Relaxed structures from a DFT study of interstitial O near the interface of amorphous HfO2 on amorphous InGaZn4O7

They can include metastable forms and reference structures, such as a clean host or a free molecule. Learned potentials proposed many of the starting structures, and made any amorphous part.

A periodic cell (Ga11Hf40In11O158Zn44, charge +1, net moment 1 μB), relaxed in HSE06:
264
Lattice="11 0 0 0 11 0 0 0 26.5684" pbc="T T T"
O 4.403 8.611 0.131
O 2.963 6.471 0.648
O 10.966 7.111 0.552
In 1.484 2.511 0.852
O 6.786 8.965 0.923
O 9.724 9.493 0.888
Zn 7.35 7.099 1.11
Zn 0.165 10.789 1.052
O 6.176 5.546 1.318
Zn 5.926 1.788 1.425
Zn 2.867 8.37 1.424
O 1.299 4.47 1.463
O 1.877 9.972 1.466
O 5.177 10.977 1.525
In 7.997 10.504 1.581
O 10.88 1.579 2.025
Zn 4.431 6.033 1.966
Zn 3.331 0.067 2.159
Zn 10.184 7.916 2.18
O 7.834 1.422 2.306
O 2.64 1.87 2.472
Zn 5.542 9.149 2.503
O 5.429 3.217 2.605
O 8.915 4.119 2.679
Zn 6.937 4.37 2.689
Ga 9.318 2.359 2.763
O 8.445 7.236 2.783
O 4.233 7.814 2.869
Zn 1.49 5.177 3.202
O 3.469 5.424 3.608
O 7.052 9.952 3.581
Zn 1 1.851 3.718
In 3.749 3.217 3.722
O 0.129 6.507 3.661
O 10.264 9.174 3.922
O 3.992 10.585 4.018
In 9.068 5.694 4.115
Zn 5.788 0.235 4.39
O 1.743 3.533 4.432
Zn 8.218 8.647 4.391
O 9.969 1.885 4.504
O 7.117 4.882 4.613
Ga 3.63 7.06 4.585
O 2.194 8.358 4.59
Zn 10.136 10.948 4.715
Ga 0.409 7.956 4.771
O 5.019 2.08 5.042
O 1.281 0.311 5.097
Ga 2.738 10.038 5.17
Zn 6.367 3.374 5.457
O 8.295 7.193 5.663
O 5.057 7.398 5.694
Zn 1.06 4.684 5.902
O 10.06 4.964 5.86
Zn 9.576 3.067 6.09
Zn 6.54 6.158 6.051
O 8.916 10.454 6.131
O 2.384 6.095 6.257
O 6.015 10.871 6.394
Ga 1.195 1.351 6.648
O 0.094 7.944 6.576
O 7.77 2.439 6.746
Zn 5.369 9 6.728
Zn 4.677 1.329 6.776
Ga 7.69 0.528 6.948
O 0.467 2.99 6.922
O 5.38 4.526 6.868
O 3.289 9.51 6.889
In 9.482 6.571 7.309
O 2.861 1.14 7.411
Zn 3.723 5.308 7.445
Zn 10.188 9.574 7.35
Zn 2.003 7.685 7.526
O 0.162 0.275 7.731
O 7.66 5.531 7.977
O 6.354 8.37 8.342
In 6.61 3.668 8.378
O 5.238 2.051 8.527
Ga 2.654 10.473 8.472
Zn 0.65 3.902 8.705
O 10.699 5.596 8.737
O 9.39 8.404 8.739
O 7.696 0.281 8.762
O 3.509 6.93 8.813
O 2.622 4.157 8.86
O 1.488 9.081 8.873
Zn 3.321 2.367 9.192
Zn 4.637 8.395 9.428
Ga 0.252 0.934 9.452
Zn 5.752 0.52 9.578
In 6.751 6.475 9.568
O 4.189 10.283 9.597
O 2.055 0.803 9.841
O 10.696 2.607 9.801
In 7.7 9.356 9.791
O 5.34 4.936 9.984
In 10.915 8.942 10.258
Zn 8.214 1.374 10.447
O 7.353 3.152 10.384
In 3.295 5.563 10.381
O 10.139 10.878 10.401
Ga 10.273 5.931 10.46
O 6.051 7.983 10.818
O 8.421 6.142 10.869
O 4.023 2.128 11.102
O 0.469 7.165 11.115
O 6.878 10.995 11.103
Zn 5.543 3.402 11.264
In 3.325 0.045 11.537
O 8.902 8.884 11.477
Zn 8.388 4.298 11.628
O 10.382 4.566 11.716
Zn 10.711 2.638 11.755
O 2.227 4.705 11.95
O 1.64 9.85 11.982
O 3.706 6.908 12.087
Zn 2.574 2.815 12.226
Zn 2.034 7.981 12.194
Zn 9.395 10.628 12.23
O 9.056 1.613 12.286
Zn 8.333 7.394 12.544
Ga 5.192 7.936 12.507
O 4.691 9.711 12.519
O 1.006 1.836 12.923
Zn 6.325 10.815 12.96
O 5.144 4.123 13.078
Zn 0.396 5.531 13.109
O 6.561 7.084 13.417
Zn 3.352 5.292 13.513
O 3.837 0.892 13.61
O 8.151 4.128 13.556
Zn 0.992 10.86 13.693
O 6.533 1.661 13.777
O 1.411 7.1 13.795
Ga 8.264 2.301 13.857
O 9.596 6.658 13.879
O 10.16 9.965 13.867
Zn 6.496 5.164 13.965
O 2.895 3.29 14.195
O 7.096 9.651 14.347
Hf 4.798 2.525 14.406
Zn 10.779 8.148 14.376
Zn 3.92 10.095 14.389
O 10.879 4.241 14.658
O 4.488 8.194 14.767
Hf 1.143 2.704 14.941
O 2.074 9.634 14.895
O 9.262 1.514 15.177
Hf 9.265 5.287 15.39
O 3.081 5.731 15.422
Hf 8.728 10.327 15.39
O 1.004 0.859 15.547
Hf 2.557 7.672 15.511
O 7.264 5.93 15.621
Hf 6.48 7.876 15.567
O 5.098 3.842 15.942
O 8.478 8.349 16.104
O 8.182 3.78 16.237
O 0.635 7.86 16.205
O 4.292 0.074 16.346
O 4.891 1.238 16.295
O 7.564 0.426 16.648
O 10.284 9.978 16.583
O 1.881 3.286 16.743
Hf 1.315 10.283 16.87
O 5.358 6.552 17.036
Hf 3.394 4.633 17.114
O 5.931 9.068 17.113
Hf 8.756 2.092 17.217
O 9.802 6.037 17.171
O 2.902 8.78 17.24
Hf 6.59 4.704 17.376
Hf 10.086 8.051 17.486
Hf 5.974 0.032 17.887
O 10.264 3.51 18.031
O 1.941 0.722 18.052
Hf 4.482 7.914 18.244
O 10.14 1.025 18.298
O 7.26 2.784 18.344
O 2.978 6.221 18.299
Hf 0.915 2.319 18.509
O 4.887 4.186 18.458
O 7.664 5.745 18.733
O 0.311 9.428 18.664
O 8.755 8.671 18.937
O 4.782 9.833 19.084
O 7.493 0.181 19.17
O 2.327 3.798 19.172
Hf 9.533 5.079 19.199
O 5.124 1.444 19.281
O 0.351 6.902 19.362
Hf 9.424 10.594 19.614
O 5.669 7.396 19.867
Hf 4.188 3.212 20.099
Hf 1.861 5.672 20.08
Hf 7.68 7.719 20.344
Hf 7.225 1.971 20.397
O 8.671 3.615 20.379
Hf 1.088 8.748 20.375
O 0.653 1.986 20.505
O 2.803 7.562 20.596
O 2.41 10.303 20.587
Hf 4.363 10.955 20.641
O 10.963 4.669 20.708
O 9.026 1.122 20.868
O 8.998 6.395 20.908
O 5.901 3.423 21.103
O 10.909 10.329 21.081
O 3.334 1.667 21.198
O 3.558 4.947 21.183
O 8.397 9.499 21.324
O 6.164 0.518 21.507
Hf 10.055 2.738 21.57
Hf 4.709 7.398 21.698
Hf 1.587 0.704 21.858
O 4.718 9.442 21.971
O 10.969 7.982 22.073
O 6.725 7.993 22.189
O 1.414 5.943 22.302
Hf 10.233 5.896 22.458
O 7.83 2.527 22.649
O 5.741 5.888 22.649
Hf 6.612 10.038 22.781
O 10.855 1.164 22.947
Hf 9.905 9.86 22.877
O 1.73 3.251 22.971
Hf 6.538 4.075 22.973
O 1.633 9.721 23.031
Hf 2.954 4.674 23.142
O 10.303 3.954 23.186
O 8.282 5.5 23.42
O 3.563 7.266 23.366
Hf 1.54 7.704 23.479
O 4.624 3.48 23.632
O 8.306 10.895 23.582
O 2.377 0.986 23.793
O 8.842 8.28 23.811
Hf 7.125 7.072 24.121
O 5.744 0.578 24.26
Hf 0.549 2.466 24.502
O 10.961 6.719 24.475
O 6.074 8.883 24.532
Hf 7.76 1.513 24.667
O 10.797 9.666 24.765
Hf 4.069 1.885 24.866
Zn 9.15 4.148 24.885
O 2.459 5.677 24.856
O 7.193 3.585 24.955
Hf 1.857 10.429 25.021
O 9.548 2.109 25.097
O 5.606 6.115 25.258
O 2.162 8.408 25.289
Hf 3.916 7.157 25.474
O 2.411 2.905 25.6
O 10.997 4.107 25.729
Hf 9.861 8.095 25.658
O 3.677 0.031 25.772
O 8.208 6.981 25.919
O 0.824 0.889 26.051
Hf 5.569 10.184 26.084
O 7.3 0.392 26.328
Zn 5.918 4.402 26.262
O 5.134 2.601 26.375
Hf 1.101 5.636 26.401

A periodic cell (Ga11Hf40In11O158Zn44, charge +1, net moment 1 μB), relaxed in HSE06:
264
Lattice="11 0 0 0 11 0 0 0 26.5684" pbc="T T T"
O 4.398 8.642 0.082
O 2.952 6.504 0.62
O 10.964 7.156 0.56
In 1.526 2.563 0.821
O 6.773 9 0.903
O 9.718 9.537 0.904
Zn 0.151 10.844 1.039
Zn 7.343 7.136 1.116
O 6.171 5.577 1.318
Zn 5.907 1.827 1.428
O 1.335 4.514 1.436
Zn 2.857 8.409 1.369
O 1.869 10.012 1.409
O 5.182 0.009 1.517
In 7.981 10.54 1.571
Zn 4.406 6.031 1.935
O 10.886 1.635 1.991
Zn 3.328 0.093 2.127
Zn 10.171 7.946 2.197
O 7.82 1.462 2.28
O 2.643 1.897 2.448
Zn 5.547 9.196 2.492
O 5.396 3.262 2.596
Ga 9.313 2.383 2.744
O 8.894 4.141 2.676
Zn 6.917 4.391 2.702
O 8.43 7.259 2.789
O 4.242 7.846 2.799
Zn 1.476 5.187 3.203
O 3.456 5.465 3.608
O 7.064 9.973 3.572
Zn 0.992 1.861 3.695
In 3.736 3.237 3.736
O 0.111 6.495 3.663
O 10.288 9.159 3.926
O 3.989 10.564 3.972
In 9.036 5.708 4.123
Zn 5.776 0.24 4.38
O 1.73 3.543 4.415
Zn 8.216 8.67 4.426
O 9.963 1.871 4.475
Ga 3.694 7.129 4.492
O 7.084 4.874 4.628
O 2.209 8.334 4.6
Zn 10.151 10.937 4.704
Ga 0.419 7.926 4.781
O 4.999 2.075 5.034
O 1.292 0.312 5.071
Ga 2.745 10.036 5.15
Zn 6.355 3.361 5.492
O 8.264 7.185 5.673
O 5.059 7.399 5.667
Zn 1.003 4.642 5.918
O 10.012 4.933 5.851
Zn 9.544 3.037 6.078
Zn 6.512 6.135 6.082
O 8.919 10.418 6.103
O 2.28 6.001 6.395
O 6.02 10.855 6.366
Ga 1.19 1.323 6.642
O 0.056 7.899 6.569
O 7.756 2.409 6.734
Zn 5.366 8.989 6.738
Zn 4.659 1.291 6.763
O 3.349 9.565 6.85
Ga 7.693 0.5 6.923
O 0.428 2.944 6.915
O 5.359 4.496 6.91
In 9.451 6.531 7.312
Zn 10.175 9.531 7.347
O 2.847 1.144 7.42
Zn 3.682 5.231 7.487
Zn 1.898 7.511 7.622
O 0.186 0.208 7.715
O 7.634 5.484 7.998
O 6.352 8.316 8.338
In 6.581 3.618 8.431
Ga 2.653 10.414 8.429
O 5.241 1.984 8.514
O 7.722 0.229 8.727
Zn 0.646 3.85 8.708
O 10.685 5.543 8.719
O 9.412 8.349 8.743
O 1.503 9.001 8.84
O 2.608 4.084 8.926
O 3.51 6.833 8.875
Zn 3.33 2.297 9.218
Ga 0.257 0.868 9.44
Zn 4.637 8.308 9.425
Zn 5.763 0.449 9.54
In 6.729 6.407 9.603
O 4.195 10.201 9.565
O 2.056 0.699 9.835
O 10.697 2.538 9.788
In 7.734 9.29 9.765
O 5.357 4.842 10.073
In 10.967 8.89 10.287
Zn 8.224 1.29 10.438
O 7.347 3.065 10.417
Ga 10.254 5.869 10.446
O 10.14 10.817 10.388
In 3.311 5.458 10.451
O 6.042 7.923 10.832
O 8.413 6.075 10.875
O 6.891 10.884 11.033
O 4.03 2.057 11.096
O 0.489 7.064 11.088
Zn 5.546 3.296 11.387
O 8.936 8.83 11.476
In 3.323 10.865 11.47
Zn 8.387 4.226 11.635
Zn 10.675 2.565 11.742
O 10.374 4.496 11.692
O 1.589 9.703 11.904
O 2.24 4.594 12.044
O 3.712 6.815 12.115
Zn 2.045 7.859 12.176
O 9.038 1.513 12.294
Zn 2.562 2.659 12.252
Zn 9.462 10.555 12.251
Zn 8.332 7.352 12.528
Ga 5.176 7.859 12.531
O 4.729 9.646 12.578
O 0.933 1.762 12.928
Zn 6.437 10.63 12.882
Zn 0.496 5.415 13.045
O 5.117 3.946 13.253
O 3.558 0.733 13.406
O 6.572 7.005 13.408
O 6.494 1.505 13.632
O 8.143 4.025 13.568
Zn 3.406 5.032 13.633
Zn 1.086 10.797 13.667
O 1.406 7.03 13.799
Ga 8.217 2.188 13.857
Zn 6.499 5.077 13.923
O 9.558 6.626 13.873
O 10.216 9.923 13.91
O 2.864 3.097 14.253
O 7.229 9.56 14.304
Hf 4.674 1.99 14.412
Zn 10.76 8.068 14.374
O 10.899 4.226 14.603
Zn 4.084 10.093 14.587
O 4.54 8.112 14.754
Hf 1.067 2.62 14.944
O 2.171 9.617 14.865
O 9.297 1.541 15.206
Hf 9.276 5.215 15.336
Hf 2.584 7.645 15.422
Hf 8.799 10.305 15.427
O 3.127 5.666 15.525
Hf 6.561 7.854 15.514
O 1.009 0.781 15.555
O 7.245 5.871 15.603
O 4.768 0.578 15.898
O 5.694 3.426 16.013
O 4.414 3.238 16.162
O 0.669 7.854 16.186
O 8.499 8.33 16.152
O 8.214 3.793 16.32
O 7.523 0.484 16.523
O 10.302 9.943 16.676
O 1.684 3.309 16.781
Hf 1.354 10.229 16.865
O 5.912 9.144 17
O 9.774 5.992 17.105
O 5.474 6.625 17.067
O 2.963 8.771 17.146
Hf 8.671 2.09 17.31
Hf 3.122 4.717 17.328
Hf 6.701 4.904 17.5
Hf 10.155 7.975 17.53
Hf 5.831 0.113 17.607
O 1.939 0.686 18.063
O 10.2 3.498 18.178
Hf 4.538 8.013 18.171
O 10.158 1.014 18.271
O 7.266 3.034 18.439
O 4.84 4.327 18.364
O 2.929 6.351 18.443
Hf 0.868 2.276 18.498
O 0.505 9.261 18.651
O 7.733 5.968 18.83
O 7.521 0.47 18.959
O 8.803 8.726 18.953
O 4.75 9.947 18.958
O 5.066 1.558 19.148
O 2.275 3.881 19.165
Hf 9.609 5.147 19.237
O 0.163 6.685 19.226
Hf 9.309 10.672 19.608
O 5.622 7.487 19.857
Hf 4.199 3.291 20.052
Hf 1.768 5.721 20.193
Hf 7.68 7.739 20.318
Hf 7.226 2.102 20.38
Hf 4.385 0.07 20.542
O 0.637 2.046 20.505
O 8.643 3.746 20.513
Hf 1.127 8.939 20.474
O 2.425 10.44 20.643
O 10.949 4.697 20.805
O 2.661 7.597 20.802
O 8.997 1.224 20.853
O 8.98 6.468 21.003
O 10.848 10.423 21.048
O 5.87 3.522 21.087
O 3.366 1.779 21.155
O 3.475 4.928 21.234
O 8.324 9.604 21.286
O 6.169 0.594 21.41
Hf 10.056 2.814 21.589
Hf 4.703 7.465 21.705
Hf 1.608 0.866 21.899
O 4.742 9.522 21.866
O 10.976 7.996 22.047
O 6.725 8.043 22.176
O 1.377 5.904 22.38
O 5.733 5.951 22.629
Hf 10.164 5.96 22.553
O 7.75 2.557 22.683
Hf 6.62 10.096 22.696
O 1.622 3.112 22.875
Hf 9.941 9.914 22.891
O 10.831 1.174 22.986
Hf 6.502 4.132 22.995
O 1.507 9.758 23.007
Hf 2.841 4.556 23.157
O 10.257 3.983 23.251
O 3.604 7.427 23.397
Hf 1.568 7.717 23.438
O 8.248 5.528 23.485
O 4.588 3.508 23.624
O 8.303 10.923 23.567
O 2.489 0.938 23.767
O 8.893 8.285 23.773
Hf 7.121 7.149 24.116
O 5.724 0.647 24.234
Hf 0.443 2.506 24.541
O 10.974 6.773 24.493
O 6.11 8.968 24.489
Hf 7.724 1.539 24.644
O 2.455 5.715 24.807
O 10.755 9.767 24.81
Hf 4.079 1.892 24.866
Zn 9.087 4.191 24.95
O 7.148 3.61 24.98
Hf 1.845 10.457 25.013
O 9.498 2.144 25.156
O 5.618 6.159 25.246
O 2.122 8.441 25.271
Hf 3.916 7.176 25.448
O 2.364 2.984 25.488
Hf 9.869 8.154 25.67
O 3.667 0.071 25.806
O 10.95 4.168 25.755
O 8.201 7.07 25.92
O 0.837 0.952 26.034
Hf 5.567 10.215 26.066
O 7.277 0.423 26.31
Zn 5.896 4.437 26.279
O 5.072 2.653 26.401
Hf 1.094 5.692 26.381

A periodic cell (Ga11Hf40In11O158Zn44), relaxed in HSE06:
264
Lattice="11 0 0 0 11 0 0 0 26.5684" pbc="T T T"
O 4.394 8.617 0.126
O 10.954 7.113 0.548
O 2.951 6.482 0.651
In 1.476 2.512 0.848
O 6.781 8.964 0.908
O 9.72 9.495 0.883
Zn 7.345 7.097 1.102
Zn 0.166 10.785 1.052
O 6.17 5.544 1.322
Zn 5.915 1.786 1.414
Zn 2.862 8.374 1.425
O 1.296 4.474 1.462
O 1.864 9.968 1.512
O 5.165 10.975 1.513
In 7.991 10.504 1.569
O 10.876 1.582 2.024
Zn 4.424 6.038 1.963
Zn 3.327 0.07 2.167
Zn 10.178 7.918 2.177
O 7.831 1.422 2.298
O 2.634 1.875 2.473
Zn 5.54 9.153 2.487
O 5.424 3.212 2.602
O 8.906 4.117 2.686
Zn 6.928 4.369 2.698
Ga 9.313 2.356 2.764
O 8.44 7.235 2.78
O 4.235 7.817 2.871
Zn 1.488 5.178 3.202
O 3.468 5.428 3.611
O 7.051 9.951 3.572
Zn 0.997 1.852 3.721
In 3.749 3.217 3.727
O 0.126 6.506 3.662
O 10.263 9.171 3.922
O 3.99 10.59 4.022
In 9.059 5.697 4.12
Zn 5.79 0.227 4.395
O 1.742 3.537 4.433
Zn 8.215 8.652 4.397
O 9.969 1.882 4.504
O 7.107 4.881 4.621
Ga 3.636 7.064 4.587
O 2.196 8.356 4.598
Zn 10.138 10.944 4.724
Ga 0.408 7.954 4.773
O 5.021 2.08 5.043
O 1.281 0.309 5.101
Ga 2.741 10.038 5.176
Zn 6.371 3.371 5.479
O 8.29 7.193 5.664
O 5.059 7.398 5.702
Zn 1.056 4.688 5.909
O 10.054 4.964 5.86
Zn 9.575 3.066 6.095
Zn 6.536 6.153 6.074
O 8.913 10.442 6.13
O 2.381 6.094 6.271
O 6.02 10.863 6.392
O 0.087 7.94 6.575
Ga 1.194 1.35 6.654
O 7.775 2.435 6.746
Zn 4.682 1.321 6.776
Zn 5.366 8.993 6.758
O 0.47 2.993 6.92
O 5.373 4.522 6.879
O 3.303 9.513 6.891
Ga 7.692 0.523 6.955
In 9.471 6.576 7.319
O 2.862 1.135 7.407
Zn 10.194 9.574 7.364
Zn 3.719 5.309 7.465
Zn 2 7.676 7.542
O 0.136 0.294 7.726
O 7.64 5.545 7.986
In 6.597 3.676 8.407
O 6.349 8.366 8.37
O 5.248 2.041 8.516
Ga 2.668 10.47 8.478
Zn 0.652 3.896 8.713
O 10.682 5.576 8.73
O 9.394 8.402 8.744
O 7.699 0.277 8.765
O 3.506 6.924 8.838
O 1.473 9.095 8.846
O 2.622 4.154 8.864
Zn 3.328 2.366 9.201
Ga 0.256 0.931 9.456
Zn 4.642 8.38 9.482
Zn 5.757 0.535 9.606
In 6.749 6.476 9.607
O 4.198 10.274 9.604
O 2.058 0.794 9.835
O 10.704 2.604 9.814
In 7.707 9.353 9.807
O 5.35 4.92 9.994
In 10.932 8.948 10.278
O 7.367 3.148 10.397
In 3.301 5.539 10.405
O 10.13 10.88 10.395
Zn 8.241 1.375 10.451
Ga 10.277 5.925 10.459
O 8.431 6.131 10.875
O 6.056 7.985 10.865
O 4.056 2.113 11.064
O 0.506 7.146 11.065
O 6.904 10.992 11.108
Zn 5.563 3.388 11.312
In 3.338 0.026 11.544
O 8.927 8.87 11.483
Zn 8.401 4.294 11.658
O 10.399 4.566 11.718
Zn 10.748 2.641 11.773
O 1.627 9.833 11.934
O 2.269 4.648 11.984
O 3.72 6.902 12.078
Zn 2.055 7.974 12.161
Zn 9.399 10.627 12.236
O 9.077 1.615 12.298
Zn 2.667 2.751 12.309
Zn 8.328 7.386 12.557
Ga 5.182 7.935 12.591
O 4.711 9.728 12.554
O 1.027 1.84 12.949
Zn 6.361 10.797 12.969
O 5.153 4.081 13.109
Zn 0.441 5.508 13.107
O 6.578 7.037 13.427
O 3.807 0.938 13.529
Zn 3.425 5.234 13.522
O 8.159 4.117 13.578
O 1.409 7.107 13.747
Zn 1.014 10.874 13.695
O 6.552 1.635 13.788
Ga 8.28 2.289 13.877
O 9.599 6.654 13.881
O 10.186 9.975 13.859
Zn 6.483 5.119 14.035
O 2.933 3.279 14.284
O 7.17 9.615 14.321
Zn 10.781 8.145 14.359
Hf 4.82 2.439 14.518
Zn 3.987 10.162 14.466
O 10.902 4.253 14.654
O 4.534 8.167 14.702
O 2.098 9.643 14.852
Hf 1.166 2.721 14.975
O 9.299 1.522 15.198
Hf 9.29 5.29 15.399
O 3.093 5.746 15.399
Hf 2.563 7.686 15.438
Hf 8.775 10.32 15.406
O 1.053 0.877 15.568
O 7.305 5.949 15.649
Hf 6.524 7.879 15.559
O 5.167 3.934 15.921
O 8.521 8.361 16.123
O 8.198 3.782 16.24
O 0.649 7.77 16.158
O 4.3 0.006 16.268
O 4.764 1.378 16.344
O 7.54 0.434 16.588
O 10.373 9.963 16.551
O 1.851 3.35 16.786
Hf 1.411 10.321 16.879
O 5.35 6.545 17.022
Hf 3.411 4.668 17.092
O 5.96 9.044 17.109
Hf 8.728 2.08 17.226
O 9.802 6.028 17.196
O 2.914 8.752 17.184
Hf 6.594 4.72 17.373
Hf 10.162 8.047 17.483
Hf 5.853 0.092 17.725
O 1.941 0.759 18.101
O 10.232 3.507 18.062
Hf 4.499 7.936 18.199
O 10.13 1.018 18.285
O 7.241 2.842 18.333
O 2.974 6.214 18.316
Hf 0.9 2.345 18.526
O 4.878 4.198 18.452
O 0.401 9.41 18.62
O 7.652 5.812 18.765
O 8.802 8.668 18.941
O 4.741 9.877 19.012
O 7.476 0.248 19.075
O 2.303 3.796 19.232
Hf 9.52 5.094 19.204
O 5.122 1.477 19.283
O 0.329 6.897 19.352
Hf 9.354 10.617 19.589
O 5.636 7.411 19.849
Hf 4.174 3.219 20.086
Hf 1.85 5.681 20.081
Hf 7.187 1.971 20.344
Hf 7.664 7.692 20.289
O 8.635 3.623 20.384
Hf 1.074 8.763 20.369
O 0.609 1.996 20.519
O 2.762 7.568 20.629
O 2.4 10.308 20.586
Hf 4.359 10.961 20.599
O 10.933 4.681 20.723
O 8.976 1.12 20.867
O 8.982 6.402 20.924
O 5.883 3.418 21.111
O 10.874 10.33 21.052
O 3.319 1.667 21.185
O 3.568 4.988 21.187
O 8.348 9.509 21.308
O 6.157 0.512 21.483
Hf 10 2.733 21.578
Hf 4.693 7.377 21.681
Hf 1.572 0.715 21.837
O 4.72 9.429 21.923
O 10.948 7.98 22.072
O 6.717 7.963 22.161
O 1.399 5.938 22.312
Hf 10.222 5.892 22.456
O 7.841 2.53 22.67
O 5.727 5.879 22.669
Hf 6.614 10.014 22.729
O 10.84 1.155 22.948
Hf 9.89 9.855 22.854
O 1.734 3.261 22.975
Hf 6.531 4.064 22.971
O 1.609 9.724 23.011
Hf 2.956 4.684 23.139
O 10.298 3.944 23.195
O 8.272 5.487 23.426
O 3.555 7.27 23.364
Hf 1.53 7.708 23.462
O 4.615 3.479 23.635
O 8.289 10.88 23.574
O 2.363 0.99 23.779
O 8.829 8.27 23.797
Hf 7.11 7.066 24.103
O 5.728 0.593 24.258
Hf 0.538 2.471 24.491
O 10.96 6.721 24.479
O 6.062 8.884 24.506
Hf 7.753 1.504 24.652
O 10.78 9.665 24.748
Hf 4.058 1.881 24.858
Zn 9.134 4.139 24.887
O 2.46 5.673 24.863
O 7.175 3.576 24.964
Hf 1.836 10.434 24.995
O 9.537 2.105 25.102
O 5.595 6.124 25.268
O 2.15 8.416 25.276
Hf 3.904 7.163 25.468
O 2.392 2.899 25.598
Hf 9.85 8.092 25.645
O 10.984 4.108 25.733
O 3.659 0.022 25.758
O 8.198 6.981 25.911
O 0.815 0.88 26.049
Hf 5.559 10.185 26.061
O 7.284 0.391 26.322
Zn 5.902 4.401 26.26
O 5.102 2.607 26.38
Hf 1.09 5.638 26.396
